Relaxed structures: In0.5Ga0.5P/In0.375Al0.625As0.4375P0.5625 on GaAs(001)

Each layer is strained to the substrate's lattice, and an alloy is one quasirandom cell.

A superlattice of the two layers (Al15As9Ga12In21P39), relaxed in r2SCAN:
96
Lattice="7.9917 0 0 0 7.9917 0 0 0 34.2611" pbc="T T T"
Ga 3.966 4.012 0.592
Ga 0.014 4.053 0.601
Ga 3.961 7.974 0.604
In 0.018 7.948 0.659
P 1.994 4.006 1.915
P 5.981 4.085 1.908
P 2.119 0.004 2.048
P 5.863 7.898 2.027
In 5.954 2.034 3.43
Ga 5.939 5.952 3.399
In 2.038 2.05 3.498
In 2.037 5.956 3.503
P 7.852 5.991 4.795
P 7.974 1.994 4.933
P 4.126 5.886 4.935
P 4.017 2.113 5.058
Ga 4.047 4.038 6.413
In 7.947 4.036 6.399
In 7.937 7.945 6.401
In 4.039 7.959 6.41
P 2.105 4.107 7.767
P 5.89 4.002 7.893
P 1.991 7.88 7.882
P 5.991 0.006 8.009
In 2.032 2.032 9.245
Ga 2.037 5.956 9.236
Ga 5.964 5.964 9.248
Ga 5.956 2.039 9.262
P 7.99 5.883 10.503
P 7.88 2.117 10.612
P 4.007 5.993 10.613
P 4.107 1.993 10.724
Ga 4.035 4.03 11.976
Ga 7.946 4.038 11.979
Ga 4.05 7.951 12.001
In 7.944 7.96 11.959
P 2.004 4.001 13.206
P 2.092 0.002 13.294
P 5.978 4.106 13.371
P 5.908 7.88 13.477
In 2.04 2.026 14.775
In 2.025 5.972 14.777
In 5.96 2.03 14.855
Ga 5.959 5.958 14.87
P 7.931 5.907 16.216
P 0.041 2.082 16.298
P 4.048 5.983 16.31
P 3.96 1.997 16.411
Al 0.078 4.013 17.635
Al 3.939 4.017 17.653
In 0.036 7.971 17.708
Al 3.972 7.961 17.672
As 6.004 4.005 18.925
P 5.876 7.978 19.03
P 2.011 4.024 19.077
P 2.131 7.968 19.184
Al 2.076 2.027 20.451
In 5.915 1.99 20.528
Al 2.036 5.968 20.51
In 5.965 5.998 20.563
As 0.117 1.979 21.891
P 0.118 6.006 21.89
P 3.868 2.093 22.011
P 3.881 5.898 22.002
Al 3.952 4.005 23.41
In 0.032 4.035 23.459
In 0.074 7.944 23.499
In 3.926 7.982 23.463
As 5.871 4.017 24.939
As 2.119 4.014 24.996
P 2.01 7.965 25.101
As 5.988 7.967 25.059
Al 2.033 1.972 26.339
Al 5.957 2.029 26.381
Al 2.03 6.009 26.419
Al 5.959 5.957 26.462
As 0.028 2.102 27.706
P 0.03 5.897 27.71
As 3.966 1.976 27.826
P 3.963 6.011 27.816
Al 0.104 4.042 29.177
Al 3.915 4.047 29.154
Al 3.96 7.937 29.234
In 0.045 7.96 29.204
As 5.99 4.023 30.409
P 5.899 7.965 30.543
P 2.033 4.014 30.627
P 2.102 7.978 30.734
Al 2.075 2.025 32.017
In 5.913 2.003 32.011
Al 2.032 5.969 32.047
In 5.963 5.988 32.08
As 0.083 2.083 33.431
P 0.107 5.915 33.425
P 3.904 2.004 33.543
P 3.888 5.989 33.527
